Relaxed point defects in In7Te10 (R32)

Each is one defect in a periodic cell, named by the atoms that it adds and removes. Nearby atoms may have rearranged, and its site needn't be the most stable one. Unless it was free, the lattice is the bulk crystal's, which may come from another functional.

P in place of one Te atom (In28PTe39, charge -1), relaxed in r2SCAN+rVV10:
68
Lattice="-7.4991 -12.9888 0 -14.9981 0 0 0 -8.6592 -12.6777" pbc="T T T"
Te -14.989 -17.243 -12.582
Te -10.48 -16.409 -12.639
Te -18.001 -13.808 -12.59
Te -7.507 -12.869 -12.645
Te -14.284 -13.347 -11.603
In -14.666 -19.847 -11.411
Te -18.744 -18.584 -11.39
In -12.867 -15.808 -11.408
In -17.262 -16.149 -11.342
In -15.026 -8.729 -11.321
Te -11.824 -19.943 -11.228
In -11.876 -11.887 -11.196
In -6.308 -17.337 -11.084
In -4.348 -9.828 -11.075
Te -12.362 -9.21 -10.395
Te -8.231 -19.197 -10.2
Te -16.802 -10.651 -10.169
Te -6.295 -15.094 -9.505
Te -9.988 -13.022 -9.534
Te -6.372 -10.859 -9.527
Te -12.424 -16.73 -8.761
Te -8.282 -6.925 -8.811
Te -16.787 -15.39 -8.652
Te -14.256 -12.618 -8.241
In -19.373 -16.22 -7.896
In -11.91 -14.082 -7.84
In -12.894 -10.212 -7.759
In -6.283 -8.686 -7.847
In -14.982 -17.391 -7.691
Te -11.945 -6.079 -7.611
In -17.26 -9.807 -7.495
Te -3.751 -7.387 -7.507
In -14.791 -6.237 -7.489
Te -9.001 -17.35 -6.416
Te -7.553 -12.952 -6.37
Te -18.018 -12.165 -6.299
Te -14.924 -8.806 -6.277
Te -10.691 -9.544 -6.229
In -7.33 -15.538 -5.221
Te -19.494 -15.638 -5.118
In -14.427 -12.394 -5.133
In -9.912 -11.946 -5.119
In -5.418 -11.591 -5.073
Te -6.727 -9.07 -5.051
Te -11.628 -14.123 -5.04
In -7.473 -4.372 -4.91
In -11.797 -5.505 -4.814
In -4.309 -7.546 -4.713
Te -15.776 -14.869 -3.923
Te -9.265 -6.344 -3.869
Te -4.872 -4.913 -3.855
Te -13.765 -6.629 -3.282
Te -17.38 -8.693 -3.121
Te -0.798 -2.552 -2.566
Te -9.301 -11.002 -2.468
Te -19.951 -12.394 -2.376
Te -14.227 -11.157 -2.301
In -13.789 -4.388 -1.692
In -19.318 -9.767 -1.5
In -7.576 -13.041 -1.423
In -11.709 -11.888 -1.337
Te -11.265 -3.022 -1.318
In -7.179 -1.715 -1.343
Te -6.716 -8.222 -1.206
In -5.39 -5.702 -1.158
In -9.767 -5.41 -1.227
Te -4.317 -1.75 -1.183
P -15.672 -12.419 -0.727

P in place of one Te atom (In28PTe39, charge +1), loosely relaxed in r2SCAN+rVV10:
68
Lattice="-7.4991 -12.9888 0 -14.9981 0 0 0 -8.6592 -12.6777" pbc="T T T"
Te -7.5 -12.89 -12.612
Te -10.411 -16.373 -12.518
In -14.692 -19.845 -11.66
Te -11.857 -19.95 -11.43
Te -18.765 -18.616 -11.443
In -17.299 -16.186 -11.444
In -12.87 -15.837 -11.422
Te -14.28 -13.366 -11.404
In -15.039 -8.643 -11.27
In -6.307 -17.311 -11.111
In -11.892 -11.858 -11.058
In -4.33 -9.833 -11.113
Te -8.272 -19.114 -10.176
Te -16.78 -10.617 -10.18
Te -12.438 -9.221 -10.211
Te -6.374 -10.874 -9.607
Te -6.268 -15.081 -9.515
Te -9.983 -12.928 -9.396
Te -8.313 -6.986 -9.057
Te -12.468 -16.768 -8.756
Te -16.773 -15.398 -8.759
In -6.313 -8.679 -7.952
In -19.345 -16.185 -7.896
In -15.078 -17.48 -7.825
In -11.891 -14.156 -7.849
In -12.957 -10.073 -7.55
Te -3.803 -7.347 -7.59
Te -14.287 -12.59 -7.524
In -17.306 -9.757 -7.522
In -14.796 -6.119 -7.504
Te -11.958 -6.043 -7.537
Te -7.522 -12.968 -6.424
Te -18.045 -12.127 -6.348
Te -1.507 -4.332 -6.313
Te -15.035 -8.655 -6.237
Te -10.736 -9.463 -6.063
In -9.799 -11.88 -5.164
Te -6.789 -9.031 -5.152
Te -19.481 -15.583 -5.109
In -7.311 -15.507 -5.15
In -5.434 -11.531 -5.129
Te -11.311 -14.291 -5.039
In -7.542 -4.561 -5.033
In -13.928 -13.2 -4.782
In -4.357 -7.542 -4.796
In -11.874 -5.437 -4.743
Te -15.839 -15.026 -3.925
Te -4.952 -4.924 -3.926
Te -9.364 -6.347 -3.8
Te -17.434 -8.641 -3.168
Te -13.792 -6.527 -3.112
Te -14.15 -11.202 -2.69
Te -9.258 -10.985 -2.491
Te -0.756 -2.487 -2.471
Te -19.937 -12.367 -2.448
In -19.352 -9.748 -1.554
In -11.653 -11.97 -1.484
In -13.795 -4.287 -1.522
In -7.501 -12.961 -1.373
In -7.184 -1.782 -1.296
Te -6.749 -8.215 -1.231
In -5.398 -5.715 -1.211
In -9.799 -5.385 -1.161
Te -11.263 -2.958 -1.157
Te -4.326 -1.803 -1.231
P -15.652 -12.402 -1.063
Te -14.97 -8.56 -0.036
Te -17.974 -5.175 -0.022

P in place of one Te atom (In28PTe39, atomic moments summing to 0.6 μB), loosely relaxed in r2SCAN+rVV10:
68
Lattice="-7.4991 -12.9888 0 -14.9981 0 0 0 -8.6592 -12.6777" pbc="T T T"
Te -14.978 -17.21 -12.652
Te -10.441 -16.392 -12.555
Te -2.996 -13.802 -12.631
Te -7.505 -12.875 -12.632
In -14.705 -19.837 -11.558
Te -14.272 -13.345 -11.459
Te -11.861 -19.948 -11.359
Te -18.751 -18.586 -11.41
In -17.281 -16.153 -11.392
In -12.866 -15.821 -11.394
In -15.045 -8.675 -11.29
In -6.307 -17.315 -11.096
In -11.867 -11.854 -11.118
In -4.341 -9.833 -11.111
Te -12.4 -9.191 -10.319
Te -8.257 -19.141 -10.181
Te -16.792 -10.63 -10.173
Te -6.354 -10.882 -9.562
Te -6.287 -15.088 -9.496
Te -9.964 -12.987 -9.486
Te -8.304 -6.962 -8.949
Te -12.453 -16.762 -8.744
Te -16.777 -15.389 -8.7
In -19.355 -16.191 -7.881
In -11.875 -14.125 -7.861
Te -14.262 -12.59 -7.911
In -6.3 -8.685 -7.913
In -15.044 -17.45 -7.757
In -12.91 -10.12 -7.668
Te -3.774 -7.37 -7.554
Te -11.953 -6.055 -7.563
In -17.275 -9.781 -7.502
In -14.792 -6.158 -7.498
Te -7.514 -12.968 -6.391
Te -17.984 -12.129 -6.26
Te -14.962 -8.718 -6.266
Te -1.508 -4.349 -6.345
Te -10.629 -9.515 -6.25
In -7.325 -15.523 -5.163
In -9.845 -11.914 -5.156
Te -19.491 -15.611 -5.096
Te -11.38 -14.27 -5.063
In -5.412 -11.563 -5.094
Te -6.757 -9.057 -5.108
In -14.065 -12.932 -4.96
In -7.535 -4.512 -4.969
In -4.342 -7.54 -4.764
In -11.856 -5.474 -4.765
Te -15.823 -14.981 -3.933
Te -4.93 -4.918 -3.896
Te -9.342 -6.381 -3.823
Te -13.789 -6.581 -3.166
Te -17.418 -8.639 -3.134
Te -14.242 -11.158 -2.516
Te -9.309 -10.98 -2.495
Te -0.779 -2.52 -2.495
Te -19.963 -12.377 -2.397
In -13.798 -4.339 -1.572
In -19.337 -9.756 -1.523
In -7.568 -12.983 -1.392
In -11.726 -11.913 -1.446
In -7.208 -1.745 -1.325
Te -6.735 -8.214 -1.216
In -5.392 -5.704 -1.187
In -9.786 -5.404 -1.186
Te -11.263 -2.994 -1.23
Te -4.347 -1.76 -1.231
P -15.703 -12.396 -0.913
